Relaxed structures from a DFT study of an adlayer of Cp on Si-terminated hexagonal MoSi2(10-11)

They can include metastable forms and reference structures, such as a clean host or a free molecule. Learned potentials proposed many of the starting structures, and made any amorphous part.

A slab (C15H15Mo18Si42), relaxed in rev-vdW-DF2 with the first 27 atoms held:
90
Lattice="10.3614 0 0 -1.1248 10.3002 0 0 0 25" pbc="T T F"
Si 4.466 0.665 6
Si 9.451 2.389 6.018
Si 7.545 4.098 6
Si 2.169 5.822 6.018
Si 0.262 7.532 6
Si 5.248 9.255 6.018
Si 1.502 1.751 6.596
Si 4.58 5.184 6.596
Si 7.659 8.617 6.596
Si 7.383 1.099 7.139
Mo 5.476 2.832 7.148
Si 0.1 4.532 7.139
Mo 8.555 6.265 7.148
Si 3.179 7.965 7.139
Mo 1.273 9.699 7.148
Mo 9.818 0.487 7.717
Mo 2.536 3.92 7.717
Mo 5.614 7.354 7.717
Si 3.408 1.566 8.296
Mo 8.417 3.292 8.287
Si 6.487 4.999 8.296
Mo 1.134 6.726 8.287
Si -0.796 8.433 8.296
Mo 4.213 10.159 8.287
Si 0.491 2.657 8.839
Si 3.57 6.09 8.839
Si 6.649 9.524 8.839
Si 1.386 0.373 9.353
Si 6.364 2.088 9.425
Si 4.473 3.801 9.38
Si 9.443 5.534 9.398
Si 7.543 7.236 9.374
Si 2.15 8.953 9.403
Si 1.475 4.889 10.021
Si 8.761 1.454 10.068
Si 4.551 8.367 10.149
Si 4.296 0.77 10.52
Mo 2.34 2.532 10.537
Si 7.372 4.243 10.53
Mo 5.439 6.032 10.531
Si 0.096 7.684 10.487
Mo 8.458 9.369 10.63
Mo 9.78 3.627 11.118
Mo 6.692 0.209 11.18
Mo 2.505 7.012 11.152
Mo 5.273 3.035 11.602
Mo 8.407 6.434 11.568
Mo 1.013 9.906 11.556
Si 3.343 4.625 11.81
Si 6.508 8.134 11.822
Si 0.302 1.268 11.853
Si 0.409 5.819 12.205
Si 7.715 2.446 12.263
Si 3.245 9.168 12.304
Si 3.427 1.542 12.694
Si 6.467 5.018 12.747
Si 8.661 0.255 12.809
Si 1.333 3.578 12.757
Si 4.337 6.613 12.792
Si -0.596 8.382 12.839
C 5.271 10.244 13.632
C 6.36 8.178 13.811
C 4.176 9.199 13.944
H 6.164 0.947 14.009
H 7.057 7.454 14.241
C 4.914 7.864 14.169
C 6.578 9.641 14.166
C 1.642 3.277 14.694
C -0.829 8.336 14.837
H 3.528 9.453 14.8
H 2.241 1.097 14.946
C 2.56 2.135 14.967
H 8.472 8.11 14.986
H 0.608 3.144 15.059
H 2.02 5.477 15.133
H -0.008 6.233 15.068
C 2.372 4.451 15.217
H 4.786 7.457 15.185
H 6.796 9.811 15.237
C 0.111 7.289 15.298
H 0.28 0.235 15.39
C -0.346 9.571 15.48
C 3.695 2.63 15.592
C 3.588 4.048 15.714
H 4.559 2.036 15.892
H 4.361 4.704 16.113
C 1.085 7.876 16.057
C 0.801 9.289 16.172
H 1.927 7.371 16.53
H 1.405 10 16.736

A slab (C15H15Mo18Si42), relaxed in rev-vdW-DF2 with the first 27 atoms held:
90
Lattice="10.3614 0 0 -1.1248 10.3002 0 0 0 25" pbc="T T F"
Si 4.466 0.665 6
Si 9.451 2.389 6.018
Si 7.545 4.098 6
Si 2.169 5.822 6.018
Si 0.262 7.532 6
Si 5.248 9.255 6.018
Si 1.502 1.751 6.596
Si 4.58 5.184 6.596
Si 7.659 8.617 6.596
Si 7.383 1.099 7.139
Mo 5.476 2.832 7.148
Si 0.1 4.532 7.139
Mo 8.555 6.265 7.148
Si 3.179 7.965 7.139
Mo 1.273 9.699 7.148
Mo 9.818 0.487 7.717
Mo 2.536 3.92 7.717
Mo 5.614 7.354 7.717
Si 3.408 1.566 8.296
Mo 8.417 3.292 8.287
Si 6.487 4.999 8.296
Mo 1.134 6.726 8.287
Si -0.796 8.433 8.296
Mo 4.213 10.159 8.287
Si 0.491 2.657 8.839
Si 3.57 6.09 8.839
Si 6.649 9.524 8.839
Si 1.382 0.368 9.372
Si 6.361 2.078 9.411
Si 4.469 3.807 9.352
Si 9.439 5.528 9.42
Si 7.544 7.238 9.377
Si 2.159 8.965 9.392
Si 4.566 8.329 10.037
Si 1.474 4.89 10.055
Si 8.761 1.499 10.163
Si 4.308 0.805 10.462
Si 7.371 4.206 10.532
Mo 5.408 5.966 10.538
Si 0.069 7.685 10.549
Mo 8.514 9.464 10.53
Mo 2.312 2.496 10.626
Mo 2.49 7.081 11.113
Mo 6.714 0.149 11.186
Mo 9.778 3.65 11.171
Mo 5.214 3.034 11.556
Mo 8.344 6.45 11.574
Mo 1.114 9.866 11.554
Si 0.367 1.281 11.838
Si 3.369 4.705 11.817
Si 6.432 8.053 11.881
Si 3.484 9.245 12.216
Si 7.472 2.319 12.299
Si 0.417 5.917 12.252
Si 6.496 4.975 12.703
Si 3.697 1.375 12.821
Si 1.378 3.735 12.78
Si 4.396 6.98 12.763
Si 9.391 8.475 12.808
Si 7.449 10.024 12.887
C 9.519 3.439 13.615
C 0.248 1.367 13.821
C 8.423 2.401 13.931
H 9.287 4.442 13.992
C 9.153 1.067 14.172
C 0.464 2.833 14.16
H 0.961 0.68 14.278
C 4.554 6.675 14.687
C 3.61 1.34 14.816
H 7.797 2.679 14.795
H 2.95 2.2 15.019
H 5.64 2.343 14.984
H 6.812 6.61 15.017
H 4.417 7.722 15.015
H 2.467 5.872 15.098
C 5.858 6.097 15.125
H 9.025 0.686 15.199
C 5.026 1.484 15.241
H 0.685 3.015 15.229
C 3.541 5.749 15.24
H 1.082 9.89 15.291
C 3.195 0.036 15.385
C 5.406 0.36 15.912
C 4.179 4.754 15.933
C 5.598 4.975 15.879
C 3.14 9.767 16.012
H 6.401 0.156 16.31
H 3.701 3.924 16.45
H 6.348 4.344 16.358
H 3.136 8.803 16.52

A slab (C20H20Mo18Si42), relaxed in rev-vdW-DF2 with the first 27 atoms held:
100
Lattice="10.3614 0 0 -1.1248 10.3002 0 0 0 25" pbc="T T F"
Si 4.466 0.665 6
Si 9.451 2.389 6.018
Si 7.545 4.098 6
Si 2.169 5.822 6.018
Si 0.262 7.532 6
Si 5.248 9.255 6.018
Si 1.502 1.751 6.596
Si 4.58 5.184 6.596
Si 7.659 8.617 6.596
Si 7.383 1.099 7.139
Mo 5.476 2.832 7.148
Si 0.1 4.532 7.139
Mo 8.555 6.265 7.148
Si 3.179 7.965 7.139
Mo 1.273 9.699 7.148
Mo 9.818 0.487 7.717
Mo 2.536 3.92 7.717
Mo 5.614 7.354 7.717
Si 3.408 1.566 8.296
Mo 8.417 3.292 8.287
Si 6.487 4.999 8.296
Mo 1.134 6.726 8.287
Si -0.796 8.433 8.296
Mo 4.213 10.159 8.287
Si 0.491 2.657 8.839
Si 3.57 6.09 8.839
Si 6.649 9.524 8.839
Si 4.465 3.809 9.348
Si 1.382 0.367 9.366
Si 6.357 2.088 9.402
Si 9.425 5.527 9.418
Si 7.535 7.242 9.403
Si 2.168 8.963 9.391
Si 1.467 4.882 10.045
Si 4.573 8.328 10.044
Si 8.762 1.488 10.144
Si 4.298 0.811 10.466
Si 7.371 4.212 10.528
Mo 5.409 5.966 10.549
Si 0.086 7.669 10.487
Mo 2.3 2.495 10.628
Mo 8.543 9.449 10.605
Mo 6.69 0.171 11.137
Mo 2.488 7.061 11.095
Mo 9.764 3.655 11.185
Mo 5.213 3.036 11.545
Mo 1.1 9.861 11.549
Mo 8.348 6.461 11.596
Si 0.344 1.292 11.8
Si 3.361 4.694 11.815
Si 6.391 8.017 11.983
Si 3.474 9.245 12.22
Si 7.457 2.311 12.295
Si 0.418 5.934 12.257
Si 6.497 4.961 12.709
Si 3.675 1.393 12.816
Si 1.375 3.723 12.784
Si 4.342 6.967 12.787
Si -0.691 8.364 12.818
Si 7.346 10.08 12.79
C 9.483 3.397 13.616
C 0.232 1.342 13.768
C 8.403 2.338 13.938
H 9.235 4.39 14.007
C 0.438 2.802 14.14
H 0.995 0.672 14.171
C 9.154 1.002 14.158
H 6.112 1.019 14.541
C 4.387 6.516 14.683
C 3.909 1.54 14.803
H 7.773 2.598 14.806
C -0.631 8.431 14.826
H 3.987 2.635 14.858
H 1.513 7.71 14.883
C 5.171 0.795 15.036
H 2.302 5.687 15.041
H 6.635 6.432 15.024
C 0.477 7.507 15.143
H 4.228 7.544 15.071
H -0.448 9.482 15.07
H 9.05 0.61 15.184
H 0.654 2.967 15.213
C 3.367 5.587 15.222
C 5.677 5.946 15.16
C 8.541 7.805 15.429
H 7.549 8.255 15.417
C 2.939 0.895 15.711
C -0.037 6.421 15.803
H 1.924 1.243 15.881
C 5.41 4.848 15.944
C 3.803 10.08 15.921
C 3.986 4.639 15.99
C 8.903 6.603 15.976
H 0.52 5.557 16.165
H 4.54 9.363 16.286
C 2.42 10.144 16.342
H 6.15 4.221 16.442
H 8.245 5.894 16.476
H 3.489 3.852 16.557
H 1.949 9.468 17.055

A slab (C20H20Mo18Si42), relaxed in rev-vdW-DF2 with the first 27 atoms held:
100
Lattice="10.3614 0 0 -1.1248 10.3002 0 0 0 25" pbc="T T F"
Si 4.466 0.665 6
Si 9.451 2.389 6.018
Si 7.545 4.098 6
Si 2.169 5.822 6.018
Si 0.262 7.532 6
Si 5.248 9.255 6.018
Si 1.502 1.751 6.596
Si 4.58 5.184 6.596
Si 7.659 8.617 6.596
Si 7.383 1.099 7.139
Mo 5.476 2.832 7.148
Si 0.1 4.532 7.139
Mo 8.555 6.265 7.148
Si 3.179 7.965 7.139
Mo 1.273 9.699 7.148
Mo 9.818 0.487 7.717
Mo 2.536 3.92 7.717
Mo 5.614 7.354 7.717
Si 3.408 1.566 8.296
Mo 8.417 3.292 8.287
Si 6.487 4.999 8.296
Mo 1.134 6.726 8.287
Si -0.796 8.433 8.296
Mo 4.213 10.159 8.287
Si 0.491 2.657 8.839
Si 3.57 6.09 8.839
Si 6.649 9.524 8.839
Si 4.467 3.809 9.348
Si 1.381 0.367 9.364
Si 6.359 2.086 9.405
Si 9.424 5.525 9.417
Si 7.534 7.242 9.402
Si 2.166 8.962 9.387
Si 1.467 4.881 10.043
Si 4.575 8.332 10.047
Si 8.765 1.489 10.15
Si 4.296 0.808 10.453
Si 7.372 4.212 10.53
Mo 5.406 5.966 10.55
Si 0.082 7.666 10.483
Mo 2.308 2.494 10.627
Mo 8.536 9.45 10.609
Mo 2.486 7.066 11.093
Mo 6.682 0.178 11.154
Mo 9.767 3.65 11.185
Mo 5.213 3.038 11.548
Mo 1.096 9.858 11.54
Mo 8.347 6.457 11.591
Si 0.359 1.29 11.814
Si 3.36 4.698 11.806
Si 6.401 8.023 11.993
Si 3.47 9.241 12.219
Si 7.467 2.318 12.304
Si 0.416 5.941 12.256
Si 6.498 4.968 12.708
Si 3.724 1.353 12.814
Si 1.373 3.737 12.777
Si 4.345 6.973 12.787
Si -0.709 8.361 12.811
Si 7.348 10.091 12.801
C 9.511 3.403 13.618
C 0.265 1.349 13.788
C 8.433 2.349 13.939
H 9.261 4.397 14.005
C 0.466 2.812 14.149
H 1.028 0.69 14.21
C 9.18 1.01 14.162
H 5.763 2.447 14.749
C 4.364 6.52 14.679
C 3.728 1.46 14.815
H 7.821 2.608 14.819
C -0.708 8.42 14.818
H 1.461 7.759 14.922
H 3.09 2.345 14.959
H 2.268 5.699 14.992
C 5.171 1.614 15.117
H 6.605 6.417 15.058
H 4.208 7.548 15.07
H -0.6 9.482 15.06
H 9.062 0.621 15.188
H 0.686 2.98 15.221
C 3.329 5.594 15.196
C 5.641 5.942 15.183
C 0.426 7.538 15.172
C 8.475 7.762 15.405
H 7.474 8.188 15.373
C 3.342 0.224 15.521
H 1.211 10.126 15.585
C 5.595 0.531 15.83
C -0.067 6.443 15.832
C 3.93 4.642 15.974
C 5.353 4.854 15.967
C 8.865 6.582 15.978
C 3.329 9.972 16.091
H 6.617 0.335 16.157
H 0.512 5.602 16.212
H 3.424 3.849 16.523
H 6.078 4.234 16.495
H 8.221 5.86 16.479
H 3.354 9.05 16.674

A slab (C20H20Mo18Si42), relaxed in rev-vdW-DF2 with the first 27 atoms held:
100
Lattice="10.3614 0 0 -1.1248 10.3002 0 0 0 25" pbc="T T F"
Si 4.466 0.665 6
Si 9.451 2.389 6.018
Si 7.545 4.098 6
Si 2.169 5.822 6.018
Si 0.262 7.532 6
Si 5.248 9.255 6.018
Si 1.502 1.751 6.596
Si 4.58 5.184 6.596
Si 7.659 8.617 6.596
Si 7.383 1.099 7.139
Mo 5.476 2.832 7.148
Si 0.1 4.532 7.139
Mo 8.555 6.265 7.148
Si 3.179 7.965 7.139
Mo 1.273 9.699 7.148
Mo 9.818 0.487 7.717
Mo 2.536 3.92 7.717
Mo 5.614 7.354 7.717
Si 3.408 1.566 8.296
Mo 8.417 3.292 8.287
Si 6.487 4.999 8.296
Mo 1.134 6.726 8.287
Si -0.796 8.433 8.296
Mo 4.213 10.159 8.287
Si 0.491 2.657 8.839
Si 3.57 6.09 8.839
Si 6.649 9.524 8.839
Si 4.466 3.808 9.345
Si 1.381 0.367 9.367
Si 6.359 2.087 9.402
Si 9.425 5.527 9.418
Si 7.535 7.243 9.404
Si 2.166 8.961 9.389
Si 1.464 4.881 10.044
Si 4.574 8.329 10.042
Si 8.764 1.488 10.147
Si 4.291 0.81 10.456
Si 7.37 4.213 10.527
Mo 5.409 5.965 10.547
Si 0.086 7.669 10.489
Mo 2.304 2.496 10.628
Mo 8.541 9.451 10.609
Mo 6.681 0.176 11.145
Mo 2.491 7.059 11.092
Mo 9.761 3.652 11.183
Mo 5.216 3.034 11.543
Mo 8.348 6.462 11.597
Mo 1.103 9.861 11.552
Si 0.352 1.291 11.814
Si 3.357 4.689 11.801
Si 6.397 8.023 11.983
Si 3.474 9.222 12.214
Si 7.46 2.317 12.295
Si 0.417 5.935 12.26
Si 6.496 4.961 12.706
Si 3.768 1.33 12.839
Si 1.362 3.737 12.788
Si 4.356 6.959 12.78
Si -0.686 8.368 12.825
Si 7.35 10.092 12.787
C 9.475 3.402 13.616
C 0.233 1.35 13.785
C 8.397 2.341 13.94
H 9.223 4.396 14.001
C 0.429 2.815 14.146
H 0.998 0.689 14.201
C 9.152 1.008 14.164
H 6.197 0.638 14.627
C 4.383 6.488 14.669
C 4.083 1.469 14.818
H 7.76 2.598 14.804
C -0.684 8.434 14.832
H 4.32 2.542 14.856
H 2.253 5.749 14.932
H 1.484 7.789 14.939
C 5.219 0.558 15.098
C 3.305 5.596 15.15
H 6.612 6.298 15.095
H 4.26 7.516 15.069
H -0.547 9.492 15.082
H 9.04 0.614 15.189
H 0.638 2.991 15.219
C 5.63 5.848 15.173
C 0.45 7.551 15.177
C 8.498 7.765 15.408
H 7.49 8.176 15.367
C 3.011 0.997 15.717
H 2.047 1.484 15.836
C -0.039 6.449 15.829
C 3.853 4.596 15.906
C 5.285 4.745 15.918
C 8.892 6.58 15.97
C 3.693 9.925 16.015
H 0.543 5.608 16.206
H 3.301 3.809 16.419
H 5.979 4.076 16.429
H 4.314 9.133 16.435
C 2.323 10.193 16.394
H 8.25 5.848 16.458
H 1.746 9.61 17.112

A slab (C20H20Mo18Si42), relaxed in rev-vdW-DF2 with the first 27 atoms held:
100
Lattice="10.3614 0 0 -1.1248 10.3002 0 0 0 25" pbc="T T F"
Si 4.466 0.665 6
Si 9.451 2.389 6.018
Si 7.545 4.098 6
Si 2.169 5.822 6.018
Si 0.262 7.532 6
Si 5.248 9.255 6.018
Si 1.502 1.751 6.596
Si 4.58 5.184 6.596
Si 7.659 8.617 6.596
Si 7.383 1.099 7.139
Mo 5.476 2.832 7.148
Si 0.1 4.532 7.139
Mo 8.555 6.265 7.148
Si 3.179 7.965 7.139
Mo 1.273 9.699 7.148
Mo 9.818 0.487 7.717
Mo 2.536 3.92 7.717
Mo 5.614 7.354 7.717
Si 3.408 1.566 8.296
Mo 8.417 3.292 8.287
Si 6.487 4.999 8.296
Mo 1.134 6.726 8.287
Si -0.796 8.433 8.296
Mo 4.213 10.159 8.287
Si 0.491 2.657 8.839
Si 3.57 6.09 8.839
Si 6.649 9.524 8.839
Si 4.466 3.801 9.342
Si 1.387 0.359 9.365
Si 6.355 2.095 9.405
Si 9.422 5.523 9.413
Si 7.537 7.235 9.395
Si 2.178 8.961 9.41
Si 1.465 4.904 10.038
Si 8.754 1.487 10.145
Si 4.577 8.324 10.064
Si 4.308 0.772 10.502
Si 7.376 4.191 10.54
Mo 5.425 5.955 10.539
Si 0.085 7.67 10.482
Mo 2.283 2.518 10.562
Mo 8.543 9.438 10.617
Mo 6.712 0.169 11.119
Mo 2.491 7.075 11.125
Mo 9.779 3.655 11.184
Mo 5.216 3.044 11.546
Mo 8.344 6.442 11.591
Mo 1.099 9.873 11.554
Si 0.352 1.282 11.798
Si 3.369 4.694 11.8
Si 6.41 8.037 11.922
Si 0.408 5.949 12.249
Si 7.427 2.321 12.337
Si 3.472 9.318 12.497
Si 3.478 1.557 12.648
Si 1.408 3.699 12.74
Si 6.467 4.983 12.738
Si 4.403 6.924 12.724
Si -0.704 8.329 12.826
Si 7.359 10.151 12.757
C 9.523 3.399 13.609
C 0.268 1.339 13.785
C 8.438 2.357 13.947
H 9.283 4.396 13.993
C 0.481 2.805 14.132
H 1.014 0.665 14.218
C 9.179 1.012 14.155
C 3.601 9.438 14.52
C 4.592 6.218 14.605
H 3.206 8.428 14.731
H 7.84 2.61 14.839
C 5.793 5.329 14.778
C -0.765 8.344 14.844
H 5.831 9.081 14.783
C 3.454 5.368 14.945
H 2.416 5.686 14.871
H 1.439 7.823 14.998
H 6.737 5.755 15.114
H -0.726 9.404 15.124
C 4.95 9.635 15.102
H 2.805 0.186 15.169
H 9.053 0.606 15.173
H 0.71 2.981 15.201
H 4.659 7.165 15.164
C 0.416 7.532 15.213
C 3.888 0.129 15.254
C 3.904 4.113 15.332
C 5.306 4.089 15.278
H 7.418 7.904 15.325
C 8.454 7.576 15.379
H 5.919 3.218 15.505
H 3.27 3.267 15.594
C -0.005 6.388 15.834
C 8.918 6.419 15.944
C 6.031 0.326 16.038
C 4.665 0.801 16.151
H 0.63 5.585 16.21
H 8.322 5.641 16.42
H 6.876 0.701 16.617
H 4.324 1.555 16.86

A slab (C25H25Mo18Si42), relaxed in rev-vdW-DF2 with the first 27 atoms held:
110
Lattice="10.3614 0 0 -1.1248 10.3002 0 0 0 25" pbc="T T F"
Si 4.466 0.665 6
Si 9.451 2.389 6.018
Si 7.545 4.098 6
Si 2.169 5.822 6.018
Si 0.262 7.532 6
Si 5.248 9.255 6.018
Si 1.502 1.751 6.596
Si 4.58 5.184 6.596
Si 7.659 8.617 6.596
Si 7.383 1.099 7.139
Mo 5.476 2.832 7.148
Si 0.1 4.532 7.139
Mo 8.555 6.265 7.148
Si 3.179 7.965 7.139
Mo 1.273 9.699 7.148
Mo 9.818 0.487 7.717
Mo 2.536 3.92 7.717
Mo 5.614 7.354 7.717
Si 3.408 1.566 8.296
Mo 8.417 3.292 8.287
Si 6.487 4.999 8.296
Mo 1.134 6.726 8.287
Si -0.796 8.433 8.296
Mo 4.213 10.159 8.287
Si 0.491 2.657 8.839
Si 3.57 6.09 8.839
Si 6.649 9.524 8.839
Si 4.493 3.8 9.326
Si 1.375 0.358 9.381
Si 6.377 2.091 9.419
Si 9.427 5.554 9.406
Si 7.55 7.249 9.36
Si 2.15 8.953 9.412
Si 1.441 4.896 9.996
Si 8.782 1.488 10.066
Si 4.556 8.292 10.093
Si 4.256 0.8 10.492
Mo 5.478 5.939 10.512
Si 0.126 7.632 10.549
Mo 8.482 9.412 10.521
Mo 2.331 2.541 10.581
Si 7.346 4.236 10.652
Mo 9.793 3.66 11.079
Mo 6.671 0.158 11.191
Mo 2.533 7.049 11.199
Mo 5.19 2.982 11.568
Si 3.319 4.684 11.562
Mo 8.393 6.509 11.557
Mo 1.043 9.899 11.598
Si 6.455 8.105 11.713
Si 0.363 1.342 11.908
Si 3.426 9.253 12.181
Si 7.553 2.486 12.393
Si 0.364 5.932 12.462
Si 8.734 0.211 12.679
Si 1.33 3.598 12.715
Si -0.82 8.501 12.707
Si 3.682 1.318 12.984
Si 5.331 4.998 13.013
H 8.421 5.466 13.564
Si 3.536 6.483 13.627
C 7.707 4.795 14.067
C 7.902 3.352 14.195
H 8.956 3.062 14.293
C 0.736 6.122 14.438
C 1.873 4.077 14.538
C 7.766 9.896 14.539
C 2.158 5.579 14.612
H 8.019 7.642 14.606
H 1.99 1.515 14.67
H 0.616 7.189 14.676
H 1.281 9.246 14.702
H 4.782 9.583 14.656
H 6.682 9.753 14.684
H 2.721 3.466 14.834
C 8.467 8.605 14.843
C 3.003 1.116 14.883
C 6.628 5.193 14.862
H 6.376 6.224 15.115
C 6.941 2.947 15.242
C -0.026 5.173 15.31
C 3.995 7.55 15.253
H 2.95 7.908 15.327
C 4.86 8.744 15.349
C 1.754 10.006 15.323
C 0.629 3.99 15.372
C 9.472 0.542 15.501
H 9.21 1.592 15.562
H 6.797 1.926 15.595
C 6.201 4.027 15.624
H 2.398 5.746 15.676
H 9.381 5.395 15.786
H 0.302 3.086 15.885
C 3.671 1.775 16.036
C 9.284 8.817 15.954
H 3.93 2.826 16.085
C 9.24 10.191 16.319
H 5.404 4.048 16.36
C 4.336 6.781 16.489
H -0.498 8.052 16.47
C 5.595 8.689 16.5
C 2.274 9.872 16.574
H 3.903 5.827 16.78
H 6.293 9.444 16.862
C 3.906 0.855 17.011
H 0.586 0.346 17.119
C 5.277 7.465 17.199
H 2.328 8.955 17.164
H 4.4 1.042 17.965
H 5.721 7.147 18.142

A slab (C25H25Mo18Si42), relaxed in rev-vdW-DF2 with the first 27 atoms held:
110
Lattice="10.3614 0 0 -1.1248 10.3002 0 0 0 25" pbc="T T F"
Si 4.466 0.665 6
Si 9.451 2.389 6.018
Si 7.545 4.098 6
Si 2.169 5.822 6.018
Si 0.262 7.532 6
Si 5.248 9.255 6.018
Si 1.502 1.751 6.596
Si 4.58 5.184 6.596
Si 7.659 8.617 6.596
Si 7.383 1.099 7.139
Mo 5.476 2.832 7.148
Si 0.1 4.532 7.139
Mo 8.555 6.265 7.148
Si 3.179 7.965 7.139
Mo 1.273 9.699 7.148
Mo 9.818 0.487 7.717
Mo 2.536 3.92 7.717
Mo 5.614 7.354 7.717
Si 3.408 1.566 8.296
Mo 8.417 3.292 8.287
Si 6.487 4.999 8.296
Mo 1.134 6.726 8.287
Si -0.796 8.433 8.296
Mo 4.213 10.159 8.287
Si 0.491 2.657 8.839
Si 3.57 6.09 8.839
Si 6.649 9.524 8.839
Si 4.488 3.808 9.33
Si 7.56 7.25 9.34
Si 1.375 0.369 9.39
Si 6.386 2.104 9.396
Si 9.429 5.526 9.415
Si 2.146 8.964 9.41
Si 1.448 4.9 10.039
Si 8.775 1.492 10.07
Si 4.548 8.275 10.063
Si 4.261 0.821 10.489
Mo 5.484 5.947 10.534
Si 0.119 7.624 10.544
Mo 8.475 9.418 10.521
Mo 2.332 2.55 10.6
Si 7.352 4.271 10.643
Mo 6.657 0.169 11.149
Mo 9.758 3.642 11.201
Mo 2.525 7.042 11.16
Mo 5.23 2.985 11.533
Mo 8.368 6.521 11.538
Si 3.361 4.697 11.628
Mo 1.038 9.913 11.623
Si 6.437 8.112 11.675
Si 0.304 1.284 11.898
Si 3.415 9.251 12.121
Si 7.612 2.411 12.245
Si 0.316 5.897 12.451
Si 8.644 0.106 12.721
Si -0.802 8.473 12.679
Si 1.369 3.563 12.79
Si 3.578 1.429 12.872
Si 5.32 4.958 13.176
Si 3.454 6.464 13.589
H 4.562 8.649 14.233
H 8.275 3.873 14.417
C 0.698 6.18 14.386
H 6.157 1.113 14.502
C 1.767 4.115 14.642
H 0.586 7.254 14.571
H 7.775 7.549 14.619
C 7.539 9.819 14.602
H 4.21 2.797 14.71
C 2.097 5.621 14.654
H 1.907 8.909 14.678
C 3.983 1.709 14.767
H 6.45 9.806 14.807
C 6.292 4.887 14.874
H 6.665 5.928 14.929
C 3.976 7.964 14.871
C 8.173 8.509 14.94
C 5.279 1.067 15.14
H 2.542 3.497 15.088
C 7.409 3.927 15.07
C -0.17 5.284 15.188
C 0.436 4.085 15.333
C 2.645 8.432 15.324
C 9.398 0.485 15.448
H 9.224 1.556 15.409
H 9.193 5.541 15.54
H 2.355 5.859 15.706
H 0.014 3.199 15.805
C 3.111 1.447 15.945
C 9.115 8.716 15.924
H 2.067 1.738 16.017
C 5.372 4.59 16.024
C 4.649 7.551 16.118
C 7.194 3.223 16.217
H 4.436 5.105 16.212
H 5.687 7.24 16.192
C 9.195 10.12 16.211
C 5.19 0.595 16.41
H -0.647 7.941 16.402
H 7.841 2.458 16.643
C 2.508 8.149 16.653
C 5.935 3.634 16.805
H 0.651 0.268 16.921
C 3.847 0.831 16.907
H 5.99 0.118 16.976
C 3.757 7.624 17.152
H 1.619 8.326 17.257
H 5.505 3.219 17.715
H 3.491 0.538 17.895
H 3.953 7.334 18.185

A slab (C25H25Mo18Si42), relaxed in rev-vdW-DF2 with the first 27 atoms held:
110
Lattice="10.3614 0 0 -1.1248 10.3002 0 0 0 25" pbc="T T F"
Si 4.466 0.665 6
Si 9.451 2.389 6.018
Si 7.545 4.098 6
Si 2.169 5.822 6.018
Si 0.262 7.532 6
Si 5.248 9.255 6.018
Si 1.502 1.751 6.596
Si 4.58 5.184 6.596
Si 7.659 8.617 6.596
Si 7.383 1.099 7.139
Mo 5.476 2.832 7.148
Si 0.1 4.532 7.139
Mo 8.555 6.265 7.148
Si 3.179 7.965 7.139
Mo 1.273 9.699 7.148
Mo 9.818 0.487 7.717
Mo 2.536 3.92 7.717
Mo 5.614 7.354 7.717
Si 3.408 1.566 8.296
Mo 8.417 3.292 8.287
Si 6.487 4.999 8.296
Mo 1.134 6.726 8.287
Si -0.796 8.433 8.296
Mo 4.213 10.159 8.287
Si 0.491 2.657 8.839
Si 3.57 6.09 8.839
Si 6.649 9.524 8.839
Si 1.396 0.387 9.311
Si 4.464 3.797 9.346
Si 6.348 2.074 9.412
Si 9.446 5.536 9.41
Si 7.532 7.23 9.359
Si 2.145 8.982 9.389
Si 8.749 1.443 10.033
Si 1.477 4.911 10.079
Si 4.543 8.324 10.153
Si 4.315 0.798 10.538
Mo 2.359 2.565 10.537
Si 7.391 4.242 10.456
Mo 5.46 5.921 10.543
Si 0.061 7.665 10.541
Mo 8.4 9.367 10.707
Mo 2.456 7.095 11.086
Mo 9.783 3.604 11.187
Mo 6.723 0.239 11.262
Mo 8.352 6.447 11.527
Mo 0.973 9.946 11.504
Mo 5.246 3.036 11.551
Si 0.312 1.318 11.676
Si 3.421 4.779 11.836
Si 6.346 8.039 11.787
Si 7.65 2.459 12.162
Si 3.191 9.221 12.216
Si 0.347 5.871 12.408
Si 3.337 1.522 12.738
Si 1.487 3.542 12.744
Si 6.683 4.815 12.835
Si -0.672 8.421 12.817
Si 7.655 10.294 13.111
Si 3.165 6.806 13.409
C 5.121 10.189 13.609
C 6.004 8.001 13.702
C 3.948 9.246 13.915
H 6.121 0.885 14.049
C 6.327 9.424 14.106
H 6.674 7.264 14.168
C 4.559 7.852 14.192
C 0.496 6.32 14.314
H 0.351 0.991 14.369
H 8.963 3.009 14.352
H 2.668 4.275 14.624
C -0.291 7.649 14.599
C 9.671 0.879 14.706
H 4.407 2.554 14.705
C 2.276 3.257 14.67
H 3.257 9.582 14.696
C 3.37 2.217 14.76
H 6.706 3.542 14.832
H 0.011 5.481 14.84
C 6.575 4.639 14.854
C 1.915 6.543 14.872
C 8.939 2.139 15.005
H 9.083 7.445 15.047
H 6.446 9.494 15.204
H 4.346 4.669 15.311
H 4.599 7.638 15.272
H 8.7 5.219 15.392
H 2.251 5.733 15.539
C 0.625 8.428 15.475
C 5.336 5.033 15.561
C 7.643 5.326 15.613
C 1.808 7.82 15.65
C 1.381 2.969 15.77
C 9.49 0.084 15.94
C 3.023 1.388 15.873
H 0.371 9.394 15.906
H 0.477 3.526 16.002
H 8.732 9.375 16.094
C 8.343 2.042 16.236
H 3.639 0.574 16.252
H 2.623 8.204 16.267
C 1.829 1.84 16.452
C 5.652 5.869 16.593
C 7.088 6.064 16.617
H 7.736 2.806 16.719
C 8.698 0.772 16.818
H 1.334 1.395 17.314
H 4.946 6.313 17.296
H 7.627 6.689 17.33
H 8.367 0.412 17.793
